Relaxed surfaces of ThRuSi3 (I4mm)

Miller indices refer to the conventional cell with roughly a = 4.2 Å, c = 9.9 Å. A slab's termination, or an adsorbate's site, needn't be the most stable one. Unless it was free, the lattice is the bulk crystal's, which may come from another functional.

A (112) slab (3 Ru, 9 Si and 3 Th atoms), relaxed in RPBE with the first 5 atoms held:
15
Lattice="5.8209 0 0 0 6.0264 0 0 0 22.0026" pbc="T T F"
Ru 1.336 3.013 10.388
Si 5.459 1.507 11.121
Si 5.459 4.52 11.121
Th 2.694 0 11.209
Si 3.364 3.013 11.615
Ru 2.905 0 7.968
Si 1.195 1.414 8.627
Si 1.195 4.612 8.627
Th 4.151 3.013 8.764
Si 4.992 0 8.926
Ru 5.601 0 13.04
Th 1.088 3.013 13.561
Si 3.851 1.575 13.693
Si 3.851 4.451 13.693
Si 1.885 0 14.207

A (112) slab (3 Ru, 9 Si and 3 Th atoms), relaxed in RPBE with the first 6 atoms held:
15
Lattice="5.8209 0 0 0 6.0264 0 0 0 22.0026" pbc="T T F"
Ru 2.905 0 6.718
Si 1.195 1.414 7.377
Si 1.195 4.612 7.377
Th 4.151 3.013 7.514
Si 4.992 0 7.676
Ru 1.336 3.013 9.138
Th 2.74 0 9.8
Si 5.501 1.432 9.839
Si 5.501 4.594 9.839
Si 3.37 3.013 10.401
Ru 5.61 0 11.78
Th 1.062 3.013 12.275
Si 3.843 1.558 12.421
Si 3.843 4.469 12.421
Si 1.908 0 12.861

A (112) slab (3 Ru, 9 Si and 3 Th atoms), relaxed in RPBE with the first 9 atoms held:
15
Lattice="5.8209 0 0 0 6.0264 0 0 0 22.0026" pbc="T T F"
Si 1.885 0 6.545
Si 3.851 1.575 7.06
Si 3.851 4.451 7.06
Th 1.088 3.013 7.191
Ru 5.601 0 7.713
Si 3.364 3.013 9.138
Th 2.694 0 9.543
Si 5.459 1.507 9.631
Si 5.459 4.52 9.631
Ru 1.32 3.013 10.317
Si 4.995 0 11.831
Th 4.152 3.013 11.983
Si 1.196 1.445 12.114
Si 1.196 4.582 12.114
Ru 2.887 0 12.75

A (112) slab with CO added as an adsorbate (1 C, 1 O, 3 Ru, 9 Si and 3 Th atoms), relaxed in RPBE with the first 9 atoms held:
17
Lattice="5.8209 0 0 0 6.0264 0 0 0 22.0026" pbc="T T F"
Si 1.885 0 6.545
Si 3.851 1.575 7.06
Si 3.851 4.451 7.06
Th 1.088 3.013 7.191
Ru 5.601 0 7.713
Si 3.364 3.013 9.138
Th 2.694 0 9.543
Si 5.459 1.507 9.631
Si 5.459 4.52 9.631
Ru 1.326 3.01 10.362
Si 4.971 0.038 11.861
Th 4.147 3.063 12.048
Si 1.215 1.366 12.132
Si 1.135 4.659 12.088
Ru 2.925 5.926 12.905
C 3.482 5.518 14.683
O 3.794 5.267 15.781

A (112) slab with CO added as an adsorbate (1 C, 1 O, 3 Ru, 9 Si and 3 Th atoms), relaxed in RPBE with the first 9 atoms held:
17
Lattice="5.8209 0 0 0 6.0264 0 0 0 22.0026" pbc="T T F"
Si 1.885 0 6.545
Si 3.851 1.575 7.06
Si 3.851 4.451 7.06
Th 1.088 3.013 7.191
Ru 5.601 0 7.713
Si 3.364 3.013 9.138
Th 2.694 0 9.543
Si 5.459 1.507 9.631
Si 5.459 4.52 9.631
Ru 1.325 3.005 10.357
Si 4.954 0.025 11.844
Si 1.125 4.695 12.021
Si 1.203 1.377 12.134
Th 4.167 3.038 12.086
Ru 2.92 5.888 12.924
C 3.573 4.742 14.253
O 4.029 3.776 14.802
